Relaxed structures from a DFT study of interstitial Mg at the perfect basal screw dislocation in GaN (P63mc)

They can include metastable forms and reference structures, such as a clean host or a free molecule. Learned potentials proposed many of the starting structures, and made any amorphous part.

The defect in the dipole's cell (Ga288MgN288, charge +1, net moment 1 μB), relaxed in r2SCAN:
577
Lattice="16.6421 -15.5336 1.5917 16.5744 15.5336 -1.592 0 0 12.7345" pbc="T T T"
N 23.261 7.483 -0.723
Ga 10.373 8.059 -0.604
N 21.404 4.92 -0.472
N 12.214 7.431 -0.463
Ga 21.424 8.123 -0.548
N 21.438 10.066 -0.505
Ga 12.235 10.635 -0.454
Ga 12.216 5.484 -0.421
Ga 17.723 5.519 -0.369
N 17.739 7.464 -0.429
Ga 15.898 8.09 -0.404
N 15.911 10.037 -0.386
Ga 17.744 10.689 -0.395
N 15.896 4.86 -0.341
N 17.748 12.637 -0.309
Ga 15.912 13.265 -0.267
N 12.198 2.255 -0.208
N 17.704 2.274 -0.22
Ga 15.869 2.914 -0.195
Ga 17.704 0.326 0.01
N 15.895 -0.326 0.08
Ga 12.233 0.312 0.154
N 3.864 2.284 0.226
Ga 15.92 -2.276 0.266
Ga 29.743 2.901 0.255
N 12.244 -2.921 0.371
Ga 21.464 -2.272 0.387
N 10.427 -0.325 0.362
Ga 10.413 -2.266 0.52
N 25.965 2.363 0.544
N 10.403 -5.492 0.647
Ga 7.606 2.905 0.568
N 7.609 4.853 0.624
Ga 26.042 5.518 0.64
Ga 23.317 -4.843 0.719
N 23.31 -2.867 0.769
Ga 6.703 -4.831 0.925
Ga 24.147 3.046 0.864
N 24.185 4.955 0.907
Ga 24.198 8.11 0.858
N 27.032 -5.527 0.984
N 6.695 -2.881 0.959
Ga 9.44 5.479 0.972
N 9.433 7.431 0.972
Ga 27.066 -2.342 1.132
N 27.121 -0.426 1.111
Ga 20.473 5.556 1.122
N 20.496 7.493 1.058
Ga 13.141 8.068 1.136
N 13.156 10.013 1.144
Ga 20.506 10.699 1.104
Ga 4.861 -2.259 1.177
N 9.389 2.244 1.233
N 13.144 4.848 1.189
N 18.648 4.885 1.225
Ga 14.974 5.498 1.242
N 14.982 7.444 1.187
Ga 18.654 8.114 1.156
N 18.668 10.058 1.186
Ga 14.986 10.672 1.208
N 28.899 -2.957 1.255
Ga 6.648 0.359 1.324
N 20.442 2.296 1.252
Ga 18.608 2.939 1.347
N 14.993 12.622 1.308
Ga 18.668 13.277 1.29
N 4.846 -0.31 1.404
N 14.959 2.264 1.415
Ga 13.125 2.903 1.373
N 32.554 -0.319 1.511
Ga 1.161 0.334 1.512
Ga 20.387 0.347 1.53
Ga 28.852 0.29 1.47
N 18.61 -0.324 1.627
Ga 14.98 0.316 1.662
N 15.004 -13.263 1.767
Ga 18.683 -12.605 1.778
N 13.164 -0.329 1.76
Mg 25.75 0.814 1.779
N 28.791 2.256 1.846
N 18.695 -10.655 1.93
Ga 15.008 -10.034 1.945
N 15.004 -2.915 1.878
Ga 13.166 -2.276 1.935
Ga 18.68 -2.276 1.867
Ga 9.444 0.318 1.946
Ga 4.795 2.934 1.855
N 13.166 -10.682 2.024
Ga 20.532 -10.015 2.012
N 15.002 -8.085 2
Ga 18.692 -7.437 2.013
N 18.697 -5.485 1.988
Ga 15.005 -4.863 1.982
N 20.527 -2.893 1.985
N 6.59 2.248 2.037
N 20.533 -8.065 2.104
Ga 13.164 -7.447 2.066
N 13.168 -5.501 2.068
Ga 20.537 -4.851 2.067
Ga 27.024 3.014 2.071
N 9.464 -8.072 2.239
N 9.465 -2.9 2.154
N 26.974 4.907 2.238
Ga 6.661 5.49 2.207
Ga 24.24 -7.451 2.33
N 24.256 -5.49 2.325
Ga 9.473 -4.846 2.25
Ga 24.323 -2.311 2.419
N 7.635 -5.476 2.494
Ga 7.644 -2.246 2.54
Ga 22.967 0.509 2.515
N 23.181 2.423 2.544
Ga 23.245 5.552 2.525
N 23.26 7.489 2.473
Ga 26.114 -4.898 2.576
N 10.385 4.841 2.6
Ga 10.376 8.052 2.581
Ga 21.422 8.126 2.639
N 26.143 -2.957 2.706
N 24.536 -0.436 2.664
N 21.399 4.933 2.713
N 12.217 7.428 2.72
N 21.436 10.069 2.679
Ga 12.234 10.642 2.733
N 3.929 -2.887 2.767
N 7.692 -0.306 2.759
Ga 10.371 2.899 2.823
Ga 21.338 3.006 2.801
N 15.898 4.861 2.843
Ga 12.218 5.482 2.762
Ga 17.725 5.521 2.817
N 17.74 7.466 2.755
Ga 15.898 8.092 2.778
N 15.911 10.039 2.795
Ga 17.744 10.691 2.788
Ga 29.797 -2.285 2.875
N 17.749 12.638 2.873
Ga 15.912 13.267 2.914
Ga 3.91 0.349 3.044
N 12.199 2.255 2.975
N 17.71 2.278 2.968
Ga 15.873 2.915 2.99
N 2.09 -0.309 3.072
N 29.769 -0.329 3.064
Ga 31.606 0.316 3.111
N 21.372 -0.299 3.168
Ga 17.715 0.33 3.209
N 17.759 -13.253 3.348
N 15.904 -0.324 3.271
Ga 12.233 0.312 3.338
Ga 15.927 -12.618 3.371
N 3.862 2.283 3.407
Ga 29.743 2.905 3.442
N 15.931 -10.668 3.525
Ga 17.769 -10.022 3.526
N 17.762 -2.904 3.472
Ga 15.92 -2.274 3.453
N 10.427 -0.325 3.547
N 21.46 -10.65 3.605
Ga 12.259 -10.014 3.638
N 17.767 -8.072 3.599
Ga 15.926 -7.445 3.59
N 15.93 -5.495 3.577
Ga 17.768 -4.857 3.568
N 12.244 -2.921 3.555
Ga 21.487 -2.26 3.568
N 12.235 -8.075 3.67
Ga 21.465 -7.44 3.71
N 21.474 -5.484 3.68
Ga 12.243 -4.865 3.666
Ga 10.413 -2.266 3.704
N 25.919 2.18 3.693
Ga 10.395 -7.436 3.819
N 10.402 -5.49 3.832
Ga 7.605 2.903 3.75
N 7.608 4.851 3.807
N 23.301 -8.089 3.895
Ga 23.314 -4.862 3.903
Ga 26.031 5.531 3.857
N 23.308 -2.901 3.959
Ga 24.195 8.118 4.049
Ga 6.702 -4.829 4.109
N 6.695 -2.879 4.142
Ga 25.525 0.212 4.122
Ga 24.151 2.974 4.095
N 24.188 4.902 4.101
N 27.039 -5.537 4.173
Ga 9.44 5.474 4.155
N 9.433 7.423 4.156
N 20.496 7.492 4.246
Ga 20.475 5.556 4.314
Ga 13.143 8.067 4.318
Ga 18.654 8.113 4.341
N 13.161 10.012 4.324
Ga 20.507 10.698 4.289
N 28.901 -2.945 4.448
Ga 4.86 -2.258 4.359
Ga 27.08 -2.309 4.365
N 9.389 2.244 4.416
N 20.455 2.307 4.441
N 13.145 4.846 4.372
N 18.651 4.885 4.411
Ga 14.976 5.497 4.425
N 14.984 7.443 4.37
N 18.67 10.057 4.369
Ga 14.992 10.67 4.392
Ga 6.647 0.358 4.507
Ga 18.614 2.94 4.535
N 15.006 12.618 4.493
Ga 18.671 13.277 4.472
N 4.844 -0.31 4.585
N 14.961 2.264 4.598
Ga 13.126 2.902 4.557
N 32.55 -0.316 4.676
Ga 1.159 0.334 4.686
Ga 28.875 0.316 4.709
Ga 20.45 0.369 4.723
N 27.139 -0.406 4.815
N 18.66 -0.312 4.815
Ga 14.983 0.317 4.848
N 14.996 -13.266 4.949
N 13.166 -0.329 4.944
Ga 18.681 -12.606 4.959
Ga 18.689 -2.268 5.049
N 28.793 2.268 5.026
Ga 4.794 2.932 5.038
N 18.694 -10.656 5.112
Ga 15.01 -10.032 5.13
N 15.004 -2.914 5.062
Ga 13.166 -2.276 5.119
Ga 9.442 0.318 5.13
N 13.168 -10.679 5.203
Ga 20.531 -10.017 5.195
N 15.002 -8.083 5.184
Ga 18.693 -7.437 5.196
N 18.699 -5.484 5.171
Ga 15.005 -4.863 5.166
Ga 20.538 -4.85 5.247
N 20.534 -2.886 5.162
N 6.589 2.248 5.22
Ga 26.958 2.879 5.244
N 20.532 -8.067 5.287
Ga 13.163 -7.447 5.257
N 13.168 -5.501 5.255
N 9.464 -2.899 5.338
N 9.456 -8.066 5.43
Ga 9.473 -4.845 5.436
N 26.965 4.832 5.395
Ga 6.659 5.485 5.39
Ga 24.239 -7.464 5.513
N 24.254 -5.509 5.508
Ga 24.311 -2.338 5.589
N 7.633 -5.47 5.681
Ga 7.643 -2.246 5.724
N 24.563 -0.403 5.654
Ga 23.256 5.53 5.716
N 23.263 7.471 5.658
Ga 26.109 -4.919 5.758
N 23.177 2.337 5.754
N 10.385 4.84 5.785
Ga 10.379 8.042 5.763
Ga 21.426 8.12 5.826
N 26.122 -2.987 5.896
N 7.691 -0.306 5.942
N 21.409 4.918 5.9
Ga 12.219 5.479 5.944
N 12.22 7.424 5.901
N 17.741 7.463 5.939
N 21.438 10.064 5.863
Ga 12.24 10.633 5.914
N 3.931 -2.888 5.951
Ga 10.371 2.898 6.007
Ga 21.348 2.992 5.999
N 15.899 4.86 6.027
Ga 17.726 5.519 6.002
Ga 15.9 8.089 5.962
N 15.916 10.035 5.978
Ga 17.748 10.688 5.972
Ga 29.816 -2.278 6.064
Ga 23.059 0.487 6.13
N 17.758 12.635 6.057
Ga 15.924 13.266 6.098
N 2.091 -0.308 6.249
Ga 3.911 0.349 6.225
N 12.198 2.254 6.158
N 17.714 2.276 6.151
Ga 15.876 2.913 6.173
N 29.842 -0.328 6.263
Ga 31.649 0.323 6.299
N 21.403 -0.313 6.387
Ga 17.731 0.329 6.389
N 17.758 -13.253 6.529
N 15.916 -0.323 6.452
Ga 12.232 0.311 6.521
Ga 15.927 -12.618 6.551
Ga 15.923 -2.274 6.635
Ga 26.123 0.269 6.584
N 3.862 2.283 6.591
Ga 29.743 2.908 6.623
N 15.932 -10.668 6.707
Ga 17.77 -10.023 6.709
N 12.243 -2.921 6.738
N 17.766 -2.903 6.651
N 10.426 -0.325 6.73
N 21.458 -10.652 6.788
Ga 12.236 -10.045 6.817
N 17.768 -8.073 6.781
Ga 15.927 -7.445 6.774
N 15.932 -5.495 6.76
Ga 17.769 -4.856 6.751
Ga 21.48 -2.288 6.757
N 12.228 -8.094 6.853
Ga 21.464 -7.442 6.893
N 21.471 -5.485 6.862
Ga 12.242 -4.865 6.851
Ga 10.412 -2.266 6.888
N 26.007 2.229 6.867
Ga 7.605 2.903 6.935
Ga 10.396 -7.437 7.007
N 10.402 -5.492 7.017
N 7.608 4.851 6.992
Ga 26.044 5.494 7.021
N 23.298 -8.096 7.079
Ga 23.314 -4.868 7.079
N 23.3 -2.904 7.12
Ga 24.201 8.106 7.231
Ga 6.702 -4.829 7.296
N 6.694 -2.879 7.327
Ga 24.206 2.918 7.295
N 24.2 4.858 7.282
Ga 9.441 5.473 7.34
N 9.434 7.423 7.34
N 27.044 -5.55 7.353
N 20.498 7.484 7.429
Ga 4.86 -2.258 7.544
Ga 27.082 -2.339 7.528
Ga 20.48 5.547 7.5
Ga 13.145 8.06 7.5
Ga 18.657 8.11 7.525
N 13.165 10.003 7.505
Ga 20.509 10.696 7.474
N 28.91 -2.956 7.627
N 9.389 2.244 7.601
N 20.456 2.293 7.628
N 13.144 4.846 7.557
N 18.654 4.88 7.595
Ga 14.976 5.495 7.608
N 14.986 7.44 7.553
N 18.671 10.054 7.554
Ga 14.997 10.664 7.574
Ga 6.647 0.358 7.69
Ga 13.125 2.902 7.74
Ga 18.617 2.935 7.721
N 15.018 12.61 7.674
Ga 18.674 13.276 7.659
N 4.844 -0.31 7.768
N 14.959 2.263 7.779
N 27.205 -0.418 7.901
N 32.578 -0.318 7.866
Ga 1.178 0.336 7.872
Ga 28.958 0.301 7.898
Ga 20.452 0.357 7.944
N 18.661 -0.317 8
Ga 14.982 0.315 8.026
N 15.004 -13.26 8.133
Ga 18.681 -12.606 8.141
N 13.165 -0.329 8.125
N 15.003 -2.917 8.243
Ga 18.685 -2.273 8.234
N 28.821 2.253 8.217
Ga 4.794 2.933 8.222
N 18.693 -10.656 8.295
Ga 15.008 -10.034 8.311
Ga 15.004 -4.866 8.349
N 20.528 -2.894 8.348
Ga 13.166 -2.277 8.302
Ga 9.442 0.318 8.313
N 13.167 -10.678 8.386
Ga 20.531 -10.018 8.379
N 15.002 -8.084 8.366
Ga 13.162 -7.455 8.436
Ga 18.692 -7.439 8.379
N 13.167 -5.507 8.436
N 18.696 -5.487 8.354
Ga 20.536 -4.857 8.433
N 6.589 2.248 8.404
Ga 26.994 2.897 8.437
N 20.531 -8.069 8.47
N 9.463 -2.901 8.522
N 9.46 -8.09 8.609
Ga 9.473 -4.846 8.62
N 24.521 -0.405 8.616
N 26.979 4.842 8.581
Ga 6.66 5.487 8.576
Ga 24.236 -7.471 8.694
N 24.248 -5.519 8.684
Ga 24.308 -2.296 8.736
N 23.267 7.461 8.836
N 7.635 -5.479 8.863
Ga 26.1 -4.934 8.927
Ga 7.643 -2.245 8.909
N 23.183 2.309 8.937
Ga 23.265 5.515 8.89
Ga 10.375 8.049 8.948
N 26.109 -3.008 9.042
N 10.384 4.841 8.97
Ga 21.43 8.115 9.007
N 21.44 10.06 9.047
N 3.933 -2.89 9.136
N 7.69 -0.305 9.126
N 21.414 4.907 9.083
Ga 12.217 5.481 9.128
N 12.217 7.427 9.086
N 17.74 7.462 9.122
Ga 15.899 8.087 9.146
Ga 12.246 10.617 9.096
Ga 29.83 -2.295 9.244
Ga 10.371 2.899 9.191
Ga 21.364 2.975 9.183
N 15.897 4.859 9.21
Ga 17.724 5.517 9.183
N 15.915 10.033 9.164
Ga 17.748 10.687 9.156
N 17.757 12.634 9.242
N 12.198 2.255 9.342
N 17.706 2.274 9.33
Ga 15.923 13.263 9.285
N 2.098 -0.309 9.439
N 29.886 -0.347 9.449
Ga 3.915 0.35 9.412
Ga 26.116 0.266 9.407
Ga 23.122 0.438 9.372
Ga 15.871 2.913 9.355
Ga 31.679 0.322 9.486
N 15.904 -0.326 9.631
N 21.409 -0.313 9.577
Ga 17.716 0.327 9.567
N 17.762 -13.252 9.714
Ga 15.93 -12.615 9.736
Ga 12.231 0.311 9.703
N 17.762 -2.908 9.834
Ga 15.92 -2.276 9.818
N 3.864 2.284 9.776
Ga 29.749 2.903 9.814
N 15.931 -10.667 9.891
Ga 17.77 -10.023 9.893
N 15.93 -5.498 9.944
Ga 17.767 -4.86 9.935
N 12.243 -2.924 9.921
Ga 21.476 -2.283 9.941
N 10.426 -0.325 9.912
N 21.459 -10.651 9.973
Ga 12.246 -10.042 10.003
N 12.233 -8.093 10.038
N 17.767 -8.074 9.965
Ga 15.926 -7.447 9.957
N 21.47 -5.492 10.044
Ga 12.242 -4.869 10.032
N 26.008 2.206 10.024
Ga 21.464 -7.445 10.077
Ga 10.413 -2.266 10.071
Ga 7.606 2.904 10.119
Ga 10.396 -7.448 10.186
N 10.402 -5.498 10.198
N 7.608 4.852 10.176
Ga 26.048 5.495 10.203
N 23.3 -8.093 10.266
Ga 23.312 -4.869 10.252
N 23.296 -2.912 10.275
Ga 24.203 8.109 10.407
N 27.038 -5.539 10.537
Ga 6.703 -4.83 10.477
N 6.695 -2.881 10.511
Ga 24.208 2.918 10.458
N 24.206 4.866 10.462
Ga 9.44 5.478 10.524
N 9.431 7.429 10.525
Ga 27.087 -2.41 10.633
N 20.496 7.484 10.609
Ga 4.861 -2.258 10.728
N 13.143 4.848 10.741
Ga 20.475 5.546 10.675
N 14.984 7.441 10.738
Ga 13.143 8.061 10.688
Ga 18.655 8.11 10.707
N 13.162 10.004 10.696
N 18.67 10.054 10.738
Ga 20.507 10.697 10.655
N 28.92 -2.977 10.802
N 27.212 -0.471 10.765
N 9.389 2.244 10.785
N 20.441 2.291 10.802
N 18.649 4.881 10.777
Ga 14.974 5.495 10.792
Ga 14.992 10.666 10.759
Ga 18.671 13.276 10.844
Ga 6.648 0.359 10.875
Ga 13.123 2.903 10.924
Ga 18.61 2.935 10.899
N 15.005 12.613 10.858
N 4.845 -0.31 10.955
Ga 28.951 0.288 11.041
N 14.957 2.263 10.963
N 32.582 -0.322 11.061
Ga 1.18 0.335 11.062
Ga 20.427 0.352 11.105
N 18.632 -0.321 11.173
Ga 14.977 0.315 11.208
N 15.012 -13.263 11.321
Ga 18.684 -12.604 11.326
N 13.162 -0.33 11.308
N 15.002 -2.917 11.427
Ga 18.684 -2.274 11.416
N 28.8 2.235 11.401
Ga 4.796 2.934 11.406
N 18.694 -10.654 11.48
Ga 15.009 -10.035 11.497
N 18.696 -5.49 11.539
Ga 15.004 -4.866 11.533
N 20.527 -2.906 11.528
Ga 13.165 -2.277 11.484
Ga 9.443 0.318 11.497
N 13.17 -10.684 11.575
Ga 20.532 -10.016 11.564
N 15.002 -8.085 11.551
Ga 13.162 -7.454 11.621
Ga 18.692 -7.44 11.563
N 13.167 -5.506 11.62
Ga 20.537 -4.86 11.616
N 6.59 2.248 11.588
Ga 26.961 2.862 11.623
N 20.533 -8.066 11.657
N 9.465 -2.901 11.705
N 9.462 -8.088 11.793
Ga 9.474 -4.847 11.801
N 24.407 -0.411 11.778
N 26.975 4.83 11.765
Ga 6.661 5.492 11.759
Ga 24.237 -7.455 11.881
N 24.245 -5.495 11.873
Ga 24.258 -2.319 11.9
N 7.637 -5.477 12.044
Ga 26.098 -4.904 12.114
Ga 7.644 -2.246 12.092
N 23.173 2.361 12.086
Ga 23.249 5.544 12.051
N 26.105 -2.957 12.211
Ga 26.182 -0.102 12.24
N 10.384 4.842 12.153
N 3.931 -2.889 12.319
N 7.692 -0.306 12.31
Ga 21.35 2.987 12.346
Ga 29.812 -2.294 12.427
Ga 10.371 2.9 12.375
N 2.094 -0.309 12.63
N 29.847 -0.344 12.62
Ga 3.913 0.349 12.598
N 21.323 -0.331 12.71
Ga 31.65 0.318 12.666
Ga 23.068 0.494 12.652
N 17.765 -13.252 12.9
Ga 15.934 -12.616 12.923
N 17.762 -2.908 13.018
N 15.933 -10.667 13.076
Ga 17.771 -10.022 13.078
Ga 15.926 -7.447 13.141
N 15.93 -5.497 13.128
Ga 17.767 -4.86 13.118
N 21.461 -10.65 13.157
Ga 12.238 -10.045 13.185
N 12.232 -8.093 13.222
N 17.768 -8.073 13.15
N 21.477 -5.479 13.233
Ga 12.243 -4.865 13.215
Ga 21.467 -7.436 13.263
Ga 10.398 -7.439 13.366
N 23.302 -8.087 13.45
